Relaxed surfaces of SeIn2Te2 (R-3m)

Miller indices refer to the conventional cell with roughly a = 4.2 Å, c = 28.9 Å. A slab's termination, or an adsorbate's site, needn't be the most stable one. Unless it was free, the lattice is the bulk crystal's, which may come from another functional.

A (0001) slab (4 In, 2 Se and 4 Te atoms), relaxed in r2SCAN with the first 4 atoms held:
10
Lattice="4.1791 0 0 -2.0895 3.6192 0 0 0 31.1227" pbc="T T F"
In 0 0 12.325
Te 2.09 1.206 13.845
Te 0 2.413 17.278
In 0 0 18.798
Te 0 0 7.171
In 2.09 1.206 8.689
Se 0 2.413 10.507
Se 2.09 1.206 20.615
In 0 2.413 22.434
Te 0 0 23.952

A (01-18) slab (12 In, 6 Se and 12 Te atoms), relaxed in r2SCAN with the first 10 atoms held:
30
Lattice="4.1791 0 0 0 13.9757 0 0 0 28.5472" pbc="T T F"
Te 0 13.874 12.405
In 2.09 1.831 12.582
Se 0 3.979 12.965
In 2.09 6.126 13.348
Te 0 8.058 13.524
Te 2.09 11.375 15.023
In 0 13.307 15.2
Se 2.09 1.479 15.582
In 0 3.627 15.965
Te 2.09 5.559 16.142
Te 0 5.074 7.07
Te 0 12.944 7.144
In 2.09 6.839 8.139
Se 0 8.632 8.435
In 2.09 12.832 8.849
Te 2.09 1.995 9.687
In 0 4.049 9.761
Se 2.09 5.721 10.581
In 0 9.284 10.933
Te 2.09 11.172 11.185
Te 0 8.261 17.362
In 2.09 10.149 17.615
Se 0 13.713 17.966
In 2.09 1.409 18.786
Te 0 3.463 18.86
In 0 6.601 19.698
Se 2.09 10.801 20.112
In 0 12.595 20.408
Te 2.09 6.489 21.403
Te 2.09 0.384 21.477

A (01-15) slab (10 In, 5 Se and 10 Te atoms), relaxed in r2SCAN with the first 5 atoms held:
25
Lattice="4.1791 0 0 2.0895 11.7711 0 0 0 27.4951" pbc="T T F"
Te 2.09 4.746 13.386
In 4.179 2.823 13.643
Se 2.09 0.644 13.748
In 2.09 10.235 13.852
Te 4.179 8.312 14.109
Te 2.09 8.21 6.193
In 4.179 7.494 7.739
Te 2.09 0.366 7.799
Se 2.09 4.189 8.048
In 4.179 2.325 8.167
Te 4.179 6.931 10.435
In 2.09 4.965 10.55
In 2.09 0.381 10.768
Se 4.179 2.357 10.902
Te 2.09 10.197 10.977
Te 4.179 2.861 16.518
Se 2.09 10.701 16.593
In 2.09 0.906 16.727
In 4.179 8.093 16.945
Te 2.09 6.127 17.06
In 2.09 10.734 19.328
Se 4.179 8.869 19.447
Te 2.09 0.921 19.696
In 2.09 5.564 19.756
Te 4.179 4.848 21.302

A (0 1 -1 11) slab (12 In, 6 Se and 12 Te atoms), relaxed in r2SCAN with the first 12 atoms held:
30
Lattice="4.1791 0 0 2.0895 16.6816 0 0 0 27.6907" pbc="T T F"
Te 2.09 15.026 11.556
Te 2.09 9.107 11.749
In 2.09 0.225 12.034
Se 4.179 2.286 12.749
In 2.09 4.347 13.464
Te 4.179 12.147 13.749
Te 4.179 6.228 13.942
In 2.09 14.028 14.227
Se 4.179 16.089 14.942
In 4.179 1.468 15.657
Te 2.09 9.268 15.942
Te 2.09 3.349 16.135
Te 4.179 4.071 7.05
In 2.09 5.785 8.081
Te 4.179 11.957 8.38
Se 4.179 7.549 8.608
Te 2.09 1.117 9.309
In 2.09 10.642 9.472
In 4.179 2.992 9.779
Se 2.09 4.858 10.68
In 4.179 7.215 11.236
In 4.179 11.16 16.455
Se 2.09 13.517 17.011
In 4.179 15.383 17.912
In 2.09 7.732 18.219
Te 4.179 0.577 18.382
Se 4.179 10.826 19.083
Te 4.179 6.418 19.31
In 2.09 12.59 19.61
Te 4.179 14.304 20.641
